Relaxed crystal structures

W4B3 (Pc), relaxed in r2SCAN:
{"group": "Pc", "cell": {"a": 4.347, "b": 4.348, "c": 8.749, "beta": 104.42}, "sites": [["W", "2a", 0.697, 0.1255, 0.144], ["W", "2a", 0.1972, 0.6232, 0.1439], ["W", "2a", 0.296, 0.1234, 0.3478], ["W", "2a", 0.7999, 0.6255, 0.3509], ["B", "2a", 0.6537, 0.6264, 0.058], ["B", "2a", 0.8461, 0.1209, 0.4376], ["B", "2a", 0.3396, 0.6273, 0.4371]]}
